Relaxed structures: P3121 GeO2(01-11) on Fd-3m C(110)

1 cell of GeO2(01-11) on 4 of C(110), with [2-1-10] along [1-10]; the film is strained by +2.1% and +0.5% in the plane and +0.2% along its normal. The learned potential PET-MAD placed the film on the substrate, for up to three pairs of terminations. DFT then relaxed up to 6 Å on each side of the interface, with the rest of the substrate held and the rest of the film rigid, and the same atoms of each slab alone.

The interface (88 C, 18 Ge, 8 H and 36 O atoms), relaxed in r2SCAN+rVV10:
150
Lattice="-5.0329 0 0 -2.5165 -7.1176 0 0 0 50.4" pbc="T T F"
H -5.034 -5.921 7.478
H -2.518 -5.921 7.478
H -6.292 -3.867 7.478
H -3.775 -3.867 7.478
H -5.034 -2.362 7.478
H -2.518 -2.362 7.478
H -3.775 -0.309 7.478
H -1.259 -0.309 7.478
C -5.033 -5.32 8.389
C -2.517 -5.32 8.389
C -6.291 -4.468 8.39
C -3.775 -4.468 8.39
C -5.033 -1.761 8.389
C -2.517 -1.761 8.389
C -3.775 -0.909 8.39
C -1.258 -0.909 8.39
C -6.292 -7.115 9.618
C -3.775 -7.115 9.618
C -5.033 -6.232 9.618
C -2.517 -6.232 9.618
C -3.775 -3.556 9.618
C -1.259 -3.556 9.618
C -5.033 -2.673 9.618
C -2.517 -2.673 9.618
C -5.033 -5.339 10.874
C -2.516 -5.339 10.874
C -6.292 -4.449 10.874
C -3.775 -4.449 10.874
C -5.033 -1.78 10.874
C -2.516 -1.78 10.874
C -3.775 -0.89 10.874
C -1.259 -0.89 10.874
C -5.033 -6.228 12.128
C -2.517 -6.228 12.128
C -3.775 -3.559 12.128
C -1.258 -3.559 12.128
C -5.033 -2.669 12.128
C -2.517 -2.669 12.128
C -3.775 0 12.128
C -1.258 0 12.128
C -5.033 -5.338 13.387
C -2.517 -5.338 13.387
C -6.291 -4.449 13.387
C -3.775 -4.449 13.387
C -5.033 -1.779 13.387
C -2.517 -1.779 13.387
C -3.775 -0.89 13.387
C -1.258 -0.89 13.387
C -5.033 -6.228 14.645
C -2.517 -6.228 14.645
C -3.775 -3.559 14.645
C -1.258 -3.559 14.645
C -5.033 -2.669 14.645
C -2.517 -2.669 14.645
C -3.775 0 14.645
C -1.258 0 14.645
C -5.033 -5.338 15.903
C -2.517 -5.338 15.903
C -6.291 -4.449 15.903
C -3.775 -4.449 15.903
C -5.033 -1.779 15.903
C -2.517 -1.779 15.903
C -3.775 -0.89 15.903
C -1.258 -0.89 15.903
C -5.033 -6.228 17.161
C -2.517 -6.228 17.161
C -3.775 -3.559 17.161
C -1.258 -3.559 17.161
C -5.033 -2.669 17.161
C -2.517 -2.669 17.161
C -3.775 0 17.161
C -1.258 0 17.161
C -5.029 -5.334 18.413
C -2.519 -5.334 18.416
C -6.289 -4.454 18.433
C -3.775 -4.448 18.426
C -5.035 -1.784 18.414
C -2.514 -1.782 18.405
C -3.775 -0.894 18.412
C -1.257 -0.892 18.419
C -6.292 -7.11 19.656
C -3.775 -7.072 19.721
C -5.044 -6.237 19.697
C -2.506 -6.244 19.704
C -6.285 -3.555 19.71
C -3.78 -3.536 19.721
C -5.023 -2.684 19.713
C -2.52 -2.707 19.695
C -2.485 -1.68 20.721
C -5.021 -5.239 20.792
C -2.535 -5.234 20.783
C -5.045 -1.717 20.828
C -1.25 -1.02 20.766
C -3.779 -4.558 20.865
C -3.764 -0.902 20.884
C -6.296 -4.503 20.99
O -3.647 -0.101 22.038
Ge -1.508 -3.76 23.011
O -2.839 -2.592 23.004
O -1.044 -0.179 23.125
Ge -2.611 -0.893 23.268
O -2.335 -4.995 23.958
Ge -2.479 -6.666 24.345
O -5.566 -2.954 24.303
O -3.463 -0.327 24.668
O -0.773 -0.012 25.807
Ge -5.261 -3.352 25.993
O -5.421 -5.095 26.075
O -3.596 -2.864 26.198
Ge -4.403 -6.281 26.819
O -1.098 -2.704 27.418
Ge -2.741 -2.131 27.524
O -2.852 -0.387 27.557
O -3.366 -5.433 27.928
O -3.377 -2.658 29.058
O -0.339 -0.584 29.441
Ge -2.741 -5.956 29.469
O -6.131 -5.382 29.575
Ge -4.359 -1.778 30.204
O -3.614 -5.289 30.832
Ge -5.257 -4.716 30.938
O -5.368 -2.971 30.971
O -3.366 -0.9 31.342
O -5.893 -5.243 32.472
O -2.856 -3.169 32.855
Ge -2.741 -1.424 32.883
O -1.098 -0.85 32.989
Ge -1.842 -4.363 33.618
O -3.615 -0.757 34.246
O -2.852 -5.556 34.385
Ge -0.224 -0.184 34.352
O -5.882 -3.485 34.755
O -0.86 -0.711 35.886
O -5.372 -5.754 36.269
Ge -5.258 -4.009 36.297
O -3.615 -3.435 36.402
Ge -4.34 -6.935 37.029
O -2.966 -0.996 37.619
O -6.14 -3.348 37.788
Ge -2.816 -2.693 37.759
O -3.374 -6.139 38.218
O -3.571 -3.225 39.229
Ge -5.25 -2.995 39.627
O -0.884 -1.414 39.666
Ge -2.929 -6.811 39.805
O -6.252 -6.68 39.99
O -5.882 -4.044 40.769
O -3.794 -5.964 41.018
Ge -5.521 -5.755 41.361
O -6.104 -6.013 42.885

The strained slab of P3121 GeO2(01-11) alone (18 Ge and 36 O atoms), relaxed in r2SCAN+rVV10:
54
Lattice="-5.0329 0 0 -2.5165 -7.1176 0 0 0 33.6" pbc="T T F"
O -6.415 -6.411 6.687
O -3.209 -2.293 6.987
O -1.141 -0.393 7.032
Ge -2.822 -0.523 7.292
Ge -2.546 -6.67 8.142
Ge -2.668 -3.352 8.206
O -3.197 -4.957 8.284
O -6.064 -2.956 8.645
O -3.611 -0.41 8.878
O -0.906 -0.073 9.678
Ge -5.355 -3.475 10.146
O -3.627 -2.951 10.121
O -5.549 -5.173 10.231
Ge -4.413 -6.38 10.794
O -1.172 -2.741 11.467
Ge -2.814 -2.168 11.573
O -2.925 -0.423 11.606
O -3.44 -5.47 11.977
O -3.451 -2.695 13.108
Ge -2.815 -5.993 13.518
O -0.413 -0.621 13.49
O -6.205 -5.419 13.624
Ge -4.433 -1.815 14.253
O -3.688 -5.326 14.881
Ge -5.331 -4.753 14.987
O -5.442 -3.008 15.02
O -3.44 -0.937 15.391
O -5.967 -5.28 16.521
O -2.929 -3.206 16.904
Ge -2.815 -1.461 16.932
O -1.172 -0.887 17.038
Ge -1.916 -4.4 17.667
O -3.688 -0.793 18.295
O -2.925 -5.593 18.434
Ge -0.298 -0.22 18.401
O -5.956 -3.522 18.805
O -0.934 -0.748 19.935
O -5.446 -5.791 20.318
Ge -5.331 -4.045 20.346
O -3.688 -3.472 20.451
Ge -4.414 -6.972 21.078
O -3.039 -1.033 21.668
O -6.213 -3.385 21.837
Ge -2.89 -2.73 21.808
O -3.447 -6.176 22.267
O -3.644 -3.262 23.278
Ge -5.324 -3.032 23.676
O -0.957 -1.451 23.715
Ge -3.002 -6.848 23.854
O -6.325 -6.717 24.039
O -5.956 -4.081 24.818
O -3.867 -6.001 25.067
Ge -5.595 -5.792 25.41
O -6.177 -6.05 26.934
